Relaxed structures: Tl2SeCl2Br4

One point defect at a time was put into Tl2SeCl2Br4: Br-on-Cl antisite; Se vacancy. The perfect cell has 36 atoms. Its lattice was held, and the atoms relaxed.

Tl2SeCl2Br4 (I4/m), relaxed in WC (SIESTA):
{"group": "I4/m", "cell": {"a": 7.215, "c": 9.817}, "sites": [["Br", "8h", 0.2378, 0.2523, 0.5], ["Cl", "4e", 0, 0, 0.2488], ["Se", "2a", 0, 0, 0], ["Tl", "4d", 0, 0.5, 0.25]]}

A neutral Br-on-Cl antisite in Tl2SeCl2Br4 (I4/m), 36-atom cell, relaxed in PBEsol (VASP):
{"group": "I4", "cell": {"a": 10.203, "c": 19.648}, "sites": [["Br", "2a", 0, 0, 0.1265], ["Br", "8c", 0.0058, 0.7489, 0.5006], ["Br", "8c", 0.0061, 0.7489, 0.9975], ["Br", "8c", 0.0066, 0.249, 0.75], ["Br", "8c", 0.0067, 0.2493, 0.2513], ["Cl", "2a", 0, 0, 0.3787], ["Cl", "2a", 0, 0, 0.6224], ["Cl", "2a", 0, 0, 0.8753], ["Cl", "4b", 0, 0.5, 0.1285], ["Cl", "4b", 0, 0.5, 0.3722], ["Se", "2a", 0, 0, 0.5005], ["Se", "2a", 0, 0, 0.9971], ["Se", "4b", 0, 0.5, 0.2506], ["Tl", "8c", 0.2489, 0.7493, 0.3748], ["Tl", "8c", 0.2493, 0.2498, 0.6249]]}

A neutral Br-on-Cl antisite in Tl2SeCl2Br4 (I4/m), 36-atom cell, relaxed in WC (SIESTA):
{"group": "I4", "cell": {"a": 10.204, "c": 19.634}, "sites": [["Br", "2a", 0, 0, 0.1285], ["Br", "8c", 0.0053, 0.745, 0.5004], ["Br", "8c", 0.0056, 0.7449, 0.9979], ["Br", "8c", 0.0062, 0.2452, 0.7499], ["Br", "8c", 0.0065, 0.2455, 0.2515], ["Cl", "2a", 0, 0, 0.376], ["Cl", "2a", 0, 0, 0.6248], ["Cl", "2a", 0, 0, 0.8726], ["Cl", "4b", 0, 0.5, 0.1258], ["Cl", "4b", 0, 0.5, 0.3748], ["Se", "2a", 0, 0, 0.5002], ["Se", "2a", 0, 0, 0.9975], ["Se", "4b", 0, 0.5, 0.2505], ["Tl", "8c", 0.2487, 0.249, 0.6249], ["Tl", "8c", 0.2488, 0.2504, 0.8749]]}

A neutral Se vacancy in Tl2SeCl2Br4 (I4/m), 36-atom cell, relaxed in PBEsol (VASP) (doubtful: the cell's symmetry or starting geometry may have kept it from a lower structure):
{"group": "I4/m", "cell": {"a": 10.203, "c": 19.648}, "sites": [["Br", "8h", 0.0537, 0.2648, 0], ["Br", "8h", 0.1013, 0.7591, 0.5], ["Br", "16i", 0.0297, 0.2496, 0.2536], ["Cl", "4e", 0, 0, 0.1223], ["Cl", "4e", 0, 0, 0.3802], ["Cl", "8g", 0, 0.5, 0.1285], ["Se", "2b", 0, 0, 0.5], ["Se", "4d", 0, 0.5, 0.25], ["Tl", "16i", 0.1809, 0.7632, 0.1321]]}

A neutral Se vacancy in Tl2SeCl2Br4 (I4/m), 36-atom cell, relaxed in WC (SIESTA) (doubtful: the cell's symmetry or starting geometry may have kept it from a lower structure):
{"group": "I4/m", "cell": {"a": 10.204, "c": 19.634}, "sites": [["Br", "8h", 0.0503, 0.2528, 0], ["Br", "8h", 0.0994, 0.7524, 0.5], ["Br", "16i", 0.0204, 0.2448, 0.2554], ["Cl", "4e", 0, 0, 0.1227], ["Cl", "4e", 0, 0, 0.3775], ["Cl", "8g", 0, 0.5, 0.1258], ["Se", "2b", 0, 0, 0.5], ["Se", "4d", 0, 0.5, 0.25], ["Tl", "16i", 0.1924, 0.7636, 0.1341]]}
